Relaxed structures from a DFT study of Cp adsorbed on Si-terminated tetragonal MoSi2(112)

They can include metastable forms and reference structures, such as a clean host or a free molecule. Learned potentials proposed many of the starting structures, and made any amorphous part.

A slab (C5H5Mo24Si60), relaxed in rev-vdW-DF2 with the first 48 atoms held:
94
Lattice="12.8556 0 0 -3.222 9.6417 0 0 0 25" pbc="T T F"
Si 3.178 3.18 6
Si 9.606 3.18 6
Si -0.039 6.394 6
Si 6.389 6.394 6
Si 3.172 9.608 6
Si 9.6 9.608 6
Si 5.609 2.397 6.673
Si 12.036 2.397 6.673
Si 2.392 5.611 6.673
Si 8.82 5.611 6.673
Si -0.825 8.825 6.673
Si 5.603 8.825 6.673
Mo 1.581 1.583 7.321
Mo 8.009 1.583 7.321
Mo 4.793 4.797 7.321
Mo 11.22 4.797 7.321
Mo 1.576 8.011 7.321
Mo 8.004 8.011 7.321
Si 3.982 0.769 7.968
Si 10.41 0.769 7.968
Si 0.765 3.983 7.968
Si 7.193 3.983 7.968
Si 3.977 7.197 7.968
Si 10.404 7.197 7.968
Si 3.196 3.199 8.641
Si 9.624 3.199 8.641
Si -0.02 6.413 8.641
Si 6.407 6.413 8.641
Si 3.191 9.627 8.641
Si 9.619 9.627 8.641
Mo 5.597 2.385 9.289
Mo 12.024 2.385 9.289
Mo 2.38 5.599 9.289
Mo 8.808 5.599 9.289
Mo -0.836 8.813 9.289
Mo 5.591 8.813 9.289
Si 1.57 1.571 9.937
Si 7.997 1.571 9.937
Si 4.781 4.785 9.937
Si 11.209 4.785 9.937
Si 1.564 7.999 9.937
Si 7.992 7.999 9.937
Si 4 0.787 10.609
Si 10.428 0.787 10.609
Si 0.784 4.001 10.609
Si 7.212 4.001 10.609
Si 3.995 7.215 10.609
Si 10.423 7.215 10.609
Mo -0.012 6.42 11.235
Mo 3.182 9.618 11.235
Mo 3.194 3.192 11.271
Mo 9.637 3.212 11.302
Mo 6.392 6.41 11.269
Mo 9.613 9.611 11.26
Si -0.761 2.324 11.852
Si 5.59 2.404 11.877
Si 2.392 5.618 11.852
Si 8.745 5.681 11.853
Si -0.823 8.828 11.857
Si 5.629 8.799 11.879
Si 7.992 1.565 12.504
Si -1.538 4.9 12.493
Si 1.546 1.589 12.806
Si 4.807 4.781 12.76
Si 1.557 7.992 12.758
Si 7.984 7.979 12.875
Mo 4.018 0.797 13.174
Mo 10.391 0.801 13.152
Mo 0.774 4.033 13.159
Mo 7.223 3.962 13.158
Mo -2.403 7.207 13.155
Mo 4.011 7.231 13.165
Si 3.135 9.555 13.793
Si 3.201 3.143 13.879
Si 6.393 6.339 13.913
Si -0.014 6.423 13.86
Si 9.51 9.638 13.9
Si 11.351 3.009 14.064
Si 9.419 4.939 14.069
Si 2.525 5.567 14.306
Si -0.888 8.951 14.312
Si 5.869 2.267 14.503
Si 5.523 9.017 14.496
Si 8.857 2.421 14.565
C 8.126 1.663 16.212
C 8.342 0.116 16.311
C 6.579 1.871 16.325
C 6.073 0.555 16.796
C 3.809 9.243 16.789
H 5.981 9.494 16.948
H 5.02 0.376 17.026
H 6.314 2.727 16.965
H 3.637 8.188 17.013
H 8.628 2.16 17.06

A slab (C5H5Mo24Si60), relaxed in rev-vdW-DF2 with the first 48 atoms held:
94
Lattice="12.8556 0 0 -3.222 9.6417 0 0 0 25" pbc="T T F"
Si 3.178 3.18 6
Si 9.606 3.18 6
Si -0.039 6.394 6
Si 6.389 6.394 6
Si 3.172 9.608 6
Si 9.6 9.608 6
Si 5.609 2.397 6.673
Si 12.036 2.397 6.673
Si 2.392 5.611 6.673
Si 8.82 5.611 6.673
Si -0.825 8.825 6.673
Si 5.603 8.825 6.673
Mo 1.581 1.583 7.321
Mo 8.009 1.583 7.321
Mo 4.793 4.797 7.321
Mo 11.22 4.797 7.321
Mo 1.576 8.011 7.321
Mo 8.004 8.011 7.321
Si 3.982 0.769 7.968
Si 10.41 0.769 7.968
Si 0.765 3.983 7.968
Si 7.193 3.983 7.968
Si 3.977 7.197 7.968
Si 10.404 7.197 7.968
Si 3.196 3.199 8.641
Si 9.624 3.199 8.641
Si -0.02 6.413 8.641
Si 6.407 6.413 8.641
Si 3.191 9.627 8.641
Si 9.619 9.627 8.641
Mo 5.597 2.385 9.289
Mo 12.024 2.385 9.289
Mo 2.38 5.599 9.289
Mo 8.808 5.599 9.289
Mo -0.836 8.813 9.289
Mo 5.591 8.813 9.289
Si 1.57 1.571 9.937
Si 7.997 1.571 9.937
Si 4.781 4.785 9.937
Si 11.209 4.785 9.937
Si 1.564 7.999 9.937
Si 7.992 7.999 9.937
Si 4 0.787 10.609
Si 10.428 0.787 10.609
Si 0.784 4.001 10.609
Si 7.212 4.001 10.609
Si 3.995 7.215 10.609
Si 10.423 7.215 10.609
Mo 3.186 3.188 11.262
Mo 9.618 3.199 11.269
Mo -0.025 6.398 11.256
Mo 6.411 6.417 11.294
Mo 3.185 9.625 11.276
Mo 9.615 9.622 11.26
Si 12.042 2.4 11.842
Si -0.814 8.822 11.846
Si 5.606 2.395 11.85
Si 2.386 5.609 11.851
Si 8.819 5.616 11.868
Si 5.609 8.824 11.871
Si 1.583 1.584 12.72
Si 8.015 1.587 12.73
Si 4.759 4.772 12.696
Si 11.221 4.799 12.735
Si 8.003 8.013 12.704
Si 1.571 8.012 12.751
Mo 10.436 0.813 13.147
Mo -2.413 7.225 13.142
Mo 4.016 7.228 13.146
Mo 4.025 0.805 13.182
Mo 0.798 4.02 13.177
Mo 7.231 4.017 13.151
Si 3.176 3.196 13.87
Si 9.607 3.213 13.874
Si 6.232 6.236 13.943
Si -0.046 6.415 13.852
Si 3.21 9.613 13.875
Si 9.57 9.595 13.863
Si -0.794 2.422 14.303
Si 5.658 2.469 14.324
Si 2.409 5.716 14.334
Si -0.873 8.932 14.31
Si 8.908 5.641 14.449
Si 5.636 8.907 14.45
C 6.619 6.62 15.81
C 8.107 6.334 16.136
C 6.327 8.107 16.137
H 5.93 5.929 16.325
C 8.619 7.672 16.561
C 7.664 8.624 16.562
H 11.054 0.026 16.836
H 9.662 7.843 16.835
H 8.244 5.56 16.911
H 5.55 8.239 16.911

A slab (C5H5Mo24Si60), relaxed in rev-vdW-DF2 with the first 48 atoms held:
94
Lattice="12.8556 0 0 -3.222 9.6417 0 0 0 25" pbc="T T F"
Si 3.178 3.18 6
Si 9.606 3.18 6
Si -0.039 6.394 6
Si 6.389 6.394 6
Si 3.172 9.608 6
Si 9.6 9.608 6
Si 5.609 2.397 6.673
Si 12.036 2.397 6.673
Si 2.392 5.611 6.673
Si 8.82 5.611 6.673
Si -0.825 8.825 6.673
Si 5.603 8.825 6.673
Mo 1.581 1.583 7.321
Mo 8.009 1.583 7.321
Mo 4.793 4.797 7.321
Mo 11.22 4.797 7.321
Mo 1.576 8.011 7.321
Mo 8.004 8.011 7.321
Si 3.982 0.769 7.968
Si 10.41 0.769 7.968
Si 0.765 3.983 7.968
Si 7.193 3.983 7.968
Si 3.977 7.197 7.968
Si 10.404 7.197 7.968
Si 3.196 3.199 8.641
Si 9.624 3.199 8.641
Si -0.02 6.413 8.641
Si 6.407 6.413 8.641
Si 3.191 9.627 8.641
Si 9.619 9.627 8.641
Mo 5.597 2.385 9.289
Mo 12.024 2.385 9.289
Mo 2.38 5.599 9.289
Mo 8.808 5.599 9.289
Mo -0.836 8.813 9.289
Mo 5.591 8.813 9.289
Si 1.57 1.571 9.937
Si 7.997 1.571 9.937
Si 4.781 4.785 9.937
Si 11.209 4.785 9.937
Si 1.564 7.999 9.937
Si 7.992 7.999 9.937
Si 4 0.787 10.609
Si 10.428 0.787 10.609
Si 0.784 4.001 10.609
Si 7.212 4.001 10.609
Si 3.995 7.215 10.609
Si 10.423 7.215 10.609
Mo 3.191 3.19 11.262
Mo 9.614 3.195 11.259
Mo -0.029 6.404 11.263
Mo 6.402 6.407 11.263
Mo 3.181 9.615 11.255
Mo 9.619 9.614 11.255
Si 5.611 2.401 11.842
Si 12.042 2.401 11.845
Si 2.389 5.617 11.845
Si 8.817 5.62 11.847
Si -0.829 8.834 11.848
Si 5.607 8.831 11.856
Si 1.59 1.569 12.735
Si 8.02 1.557 12.75
Si 4.806 4.784 12.726
Si 11.227 4.782 12.723
Si 1.59 8 12.727
Si 8.006 8.014 12.75
Mo 10.448 0.797 13.149
Mo 4.031 0.806 13.171
Mo 0.805 4.019 13.172
Mo 7.235 4.026 13.172
Mo -2.413 7.233 13.17
Mo 4.014 7.233 13.163
Si 6.415 6.389 13.845
Si 3.218 3.145 13.86
Si 9.643 3.136 13.858
Si 0.001 6.356 13.861
Si 3.234 9.564 13.87
Si 9.636 9.581 13.857
Si -0.664 2.314 14.31
Si 5.832 2.295 14.302
Si 2.62 5.513 14.307
Si 9.024 5.516 14.317
Si -0.596 8.715 14.317
Si 5.793 8.737 14.464
C 5.682 8.824 16.436
H 8.296 1.381 16.488
C 8.021 0.346 16.691
H 6.737 8.908 16.74
H 5.266 6.633 16.886
C 4.908 7.661 16.913
C 3.604 9.526 17.176
C 3.673 8.088 17.312
H 5.956 0.496 17.416
H 2.856 7.454 17.657
